Relaxed structures: RaS2

In RaS2, every S atom was replaced by O, Se or Te. Each began in the structure of RaS2, and the atoms and the lattice relaxed within its symmetry.

RaS2 (C2/c), relaxed in r2SCAN (our DFT code):
{"group": "C2/c", "cell": {"a": 9.54, "b": 4.897, "c": 9.385, "beta": 118.33}, "sites": [["Ra", "4e", 0, 0.3499, 0.25], ["S", "8f", 0.162, 0.153, 0.0204]]}

RaS2 (C2/c), relaxed in AM05 (VASP):
{"group": "C2/c", "cell": {"a": 9.362, "b": 4.862, "c": 9.306, "beta": 117.99}, "sites": [["Ra", "4e", 0, 0.3541, 0.25], ["S", "8f", 0.1606, 0.1501, 0.0194]]}

RaO2 (C2/m), relaxed in r2SCAN (our DFT code):
{"group": "C2/m", "cell": {"a": 8.014, "b": 3.943, "c": 3.945, "beta": 119.47}, "sites": [["O", "4i", 0.1065, 0.5, 0.1061], ["Ra", "2c", 0, 0, 0.5]]}

RaO2 (C2/m), relaxed in PBEsol (our DFT code):
{"group": "C2/m", "cell": {"a": 7.9, "b": 3.904, "c": 3.904, "beta": 119.62}, "sites": [["O", "4i", 0.1074, 0.5, 0.1073], ["Ra", "2c", 0, 0, 0.5]]}

RaO2 (C2/m), relaxed in AM05 (VASP):
{"group": "C2/m", "cell": {"a": 7.942, "b": 3.921, "c": 3.923, "beta": 119.59}, "sites": [["O", "4i", 0.1072, 0.5, 0.1069], ["Ra", "2c", 0, 0, 0.5]]}

RaSe2 (C2/c), relaxed in PBEsol (our DFT code):
{"group": "C2/c", "cell": {"a": 9.693, "b": 4.973, "c": 9.574, "beta": 116.8}, "sites": [["Ra", "4e", 0, 0.3725, 0.25], ["Se", "8f", 0.1547, 0.1269, 0.0252]]}

RaSe2 (C2/c), relaxed in AM05 (VASP):
{"group": "C2/c", "cell": {"a": 9.742, "b": 5.038, "c": 9.634, "beta": 117.01}, "sites": [["Ra", "4e", 0, 0.1287, 0.25], ["Se", "8f", 0.155, 0.3712, 0.0242]]}

RaTe2 (C2/c), relaxed in PBEsol (our DFT code):
{"group": "C2/c", "cell": {"a": 10.711, "b": 5.265, "c": 9.952, "beta": 116.87}, "sites": [["Ra", "4e", 0, 0.3896, 0.25], ["Te", "8f", 0.153, 0.109, 0.032]]}

RaTe2 (C2/c), relaxed in AM05 (VASP):
{"group": "C2/c", "cell": {"a": 10.733, "b": 5.344, "c": 10.094, "beta": 117.55}, "sites": [["Ra", "4e", 0, 0.3836, 0.25], ["Te", "8f", 0.1525, 0.1134, 0.0309]]}

RaSe2 (C2/c), held on the lattice of RaS2, relaxed in r2SCAN (our DFT code):
{"group": "C2/c", "cell": {"a": 9.541, "b": 4.896, "c": 9.395, "beta": 118.44}, "sites": [["Ra", "4e", 0, 0.3634, 0.25], ["Se", "8f", 0.1537, 0.136, 0.0269]]}

RaSe2 (C2/c), held on the lattice of RaS2, relaxed in PBEsol (our DFT code):
{"group": "C2/c", "cell": {"a": 9.272, "b": 4.809, "c": 9.303, "beta": 118.17}, "sites": [["Ra", "4e", 0, 0.132, 0.25], ["Se", "8f", 0.1504, 0.3696, 0.0273]]}

RaSe2 (C2/c), held on the lattice of RaS2, relaxed in AM05 (VASP):
{"group": "C2/c", "cell": {"a": 9.362, "b": 4.862, "c": 9.309, "beta": 118.03}, "sites": [["Ra", "4e", 0, 0.1306, 0.25], ["Se", "8f", 0.1514, 0.3702, 0.0265]]}
